Relaxed crystal structures

PdTi7Si16O48 (P1), relaxed in r2SCANh:
{"group": "P1", "cell": {"a": 9.693, "b": 8.687, "c": 10.552, "alpha": 89.6, "beta": 109.48, "gamma": 87.91}, "sites": [["Pd", "1a", 0.2443, 0.3659, 0.1555], ["Ti", "1a", 0.9775, 0.098, 0.1198], ["Ti", "1a", 0.0026, 0.1104, 0.6241], ["Ti", "1a", 1.0049, 0.8907, 0.3765], ["Ti", "1a", -0.0061, 0.8854, 0.8752], ["Ti", "1a", 0.5009, 0.6145, 0.1216], ["Ti", "1a", 0.5117, 0.6155, 0.6289], ["Ti", "1a", 0.4973, 0.3911, 0.8749], ["Si", "1a", 0.5397, 0.4423, 0.3828], ["Si", "1a", 0.2087, 0.4176, 0.6265], ["Si", "1a", 0.795, 0.4115, 0.1253], ["Si", "1a", 0.8072, 0.4145, 0.6265], ["Si", "1a", 0.8162, 0.5838, 0.3827], ["Si", "1a", 0.8009, 0.5799, 0.8768], ["Si", "1a", 0.2205, 0.5824, 0.3749], ["Si", "1a", 0.2056, 0.5743, 0.8816], ["Si", "1a", 0.6959, 0.924, 0.1333], ["Si", "1a", 0.7035, 0.9194, 0.6244], ["Si", "1a", 0.2867, 0.9157, 0.1221], ["Si", "1a", 0.3014, 0.931, 0.6198], ["Si", "1a", 0.2801, 0.095, 0.362], ["Si", "1a", 0.2928, 0.087, 0.8724], ["Si", "1a", 0.698, 0.1039, 0.379], ["Si", "1a", 0.6925, 0.0772, 0.8735], ["O", "1a", 0.1036, 0.0657, 0.313], ["O", "1a", 0.1145, 0.0681, 0.8137], ["O", "1a", 0.8787, 0.0767, 0.435], ["O", "1a", 0.8706, 0.0587, 0.9287], ["O", "1a", 0.8757, 0.9232, 0.1894], ["O", "1a", 0.8827, 0.929, 0.6834], ["O", "1a", 0.1078, 0.925, 0.0648], ["O", "1a", 0.121, 0.9357, 0.5649], ["O", "1a", 0.6359, 0.5833, 0.3394], ["O", "1a", 0.6199, 0.5711, 0.815], ["O", "1a", 0.4034, 0.5594, 0.4311], ["O", "1a", 0.3871, 0.5744, 0.9341], ["O", "1a", 0.4331, 0.4561, 0.2175], ["O", "1a", 0.389, 0.4324, 0.6845], ["O", "1a", 0.6163, 0.4385, 0.0647], ["O", "1a", 0.6261, 0.4411, 0.5582], ["O", "1a", 0.088, 0.2354, 0.0947], ["O", "1a", 0.1385, 0.2485, 0.614], ["O", "1a", 0.8344, 0.2303, 0.1411], ["O", "1a", 0.8582, 0.2362, 0.6442], ["O", "1a", 0.8776, 0.754, 0.4008], ["O", "1a", 0.8581, 0.7529, 0.8899], ["O", "1a", 0.1513, 0.7572, 0.3629], ["O", "1a", 0.1355, 0.7485, 0.8696], ["O", "1a", 0.6397, 0.7506, 0.1257], ["O", "1a", 0.6457, 0.7442, 0.6082], ["O", "1a", 0.3571, 0.7438, 0.134], ["O", "1a", 0.3695, 0.7564, 0.6254], ["O", "1a", 0.3196, 0.2714, 0.3412], ["O", "1a", 0.3602, 0.258, 0.8871], ["O", "1a", 0.6338, 0.2797, 0.3703], ["O", "1a", 0.6351, 0.2556, 0.8585], ["O", "1a", 0.1597, 0.4925, 0.4777], ["O", "1a", 0.1594, 0.4595, 0.977], ["O", "1a", 0.8588, 0.4921, 0.269], ["O", "1a", 0.8594, 0.492, 0.77], ["O", "1a", 0.8572, 0.4951, 0.0205], ["O", "1a", 0.8767, 0.4938, 0.5251], ["O", "1a", 0.1538, 0.5277, 0.2202], ["O", "1a", 0.1513, 0.516, 0.7285], ["O", "1a", 0.6409, 1.0061, 0.4811], ["O", "1a", 0.6354, 0.9932, 0.982], ["O", "1a", 0.3443, 0.9875, 0.269], ["O", "1a", 0.3563, 0.9938, 0.7705], ["O", "1a", 0.3461, 0.0153, 0.0224], ["O", "1a", 0.3492, 0.0391, 0.5174], ["O", "1a", 0.6382, 0.0272, 0.2329], ["O", "1a", 0.6351, 0.0002, 0.7286]]}
